Relaxed point defects in GaZn5Ir9Si3 (P3m1)

Each is one defect in a periodic cell, named by the atoms that it adds and removes. Nearby atoms may have rearranged, and its site needn't be the most stable one. Unless it was free, the lattice is the bulk crystal's, which may come from another functional.

One interstitial H atom (Ga4HIr36Si12Zn20), relaxed in r2SCAN with the lattice free:
73
Lattice="4.2016 -7.2774 0 -0.0115 -0.0067 15.5729 -0.02 -14.5664 -15.5666" pbc="T T T"
Ir 2.1 -15.781 -11.238
Ir -0.006 -12.146 -11.238
Zn 2.088 -18.214 -10.387
Zn -0.012 -14.575 -10.387
Ir 2.086 -13.356 -9.531
Ir -0.008 -9.728 -9.531
Si -0.008 -12.147 -8.702
Si 2.088 -15.789 -8.638
Zn 2.134 -13.379 -6.871
Zn -0.004 -9.675 -6.871
Ir 0.055 -12.11 -6.284
Ir 2.078 -15.794 -6.061
Zn 2.09 -18.213 -5.281
Zn -0.011 -14.574 -5.281
Zn 4.162 -14.591 -5.279
Zn 2.101 -10.929 -5.283
H 3.145 -20.03 -5.181
Ir 2.05 -13.327 -4.253
Ir -0.001 -9.775 -4.253
Si 2.075 -15.796 -3.467
Si 4.172 -12.139 -3.464
Si 2.089 -8.531 -3.464
Si 0.046 -12.115 -3.316
Ir 4.164 -21.832 -2.668
Ir 2.094 -18.246 -2.668
Ir 4.129 -14.61 -2.648
Ir 2.118 -10.919 -2.641
Zn 4.179 -17.008 -1.662
Zn 2.077 -13.367 -1.662
Zn 0.015 -2.43 -1.666
Zn 2.095 -6.081 -1.646
Ir 2.067 -15.801 -0.915
Ir -0.017 -12.152 -0.871
Ir 2.093 -8.507 -0.939
Ir -0.007 -4.869 -0.939
Ga 2.098 -10.931 0.015
Ga -0.014 -7.299 0.003
Ga 2.095 -3.648 0.003
Ga 0 -0.02 0.003
Ir 2.082 -13.365 0.972
Ir -0.018 -9.727 0.972
Ir 2.1 -6.078 0.969
Ir -0.004 -2.441 0.973
Zn 2.077 -15.795 1.707
Zn -0.024 -12.156 1.727
Zn 2.091 -8.508 1.701
Zn -0.009 -4.871 1.701
Ir 2.09 -10.936 2.686
Ir -0.011 -7.297 2.679
Ir 2.1 -3.652 2.681
Ir -0.001 -0.013 2.681
Si 2.089 -13.367 3.47
Si -0.016 -9.72 3.47
Si 2.093 -6.082 3.466
Si -0.002 -2.44 3.472
Ir 2.093 -8.504 4.343
Ir -0.005 -4.871 4.343
Zn 2.093 -10.934 5.183
Zn -0.012 -7.297 5.183
Ir 2.106 -6.075 6.026
Ir 0.012 -2.432 6.01
Si 2.11 -8.51 6.935
Si -0.001 -4.853 6.935
Ir 2.143 -10.905 7.663
Ir -0.006 -7.294 7.665
Ir 2.083 -3.638 7.673
Ir 0.003 -0.035 7.673
Zn 2.079 -6.09 8.676
Zn -0.004 -2.441 8.724
Ir 2.092 -8.501 9.518
Ir -0.002 -4.873 9.518
Ir -0.002 -2.44 11.338
Ir 1.973 -6.152 11.384
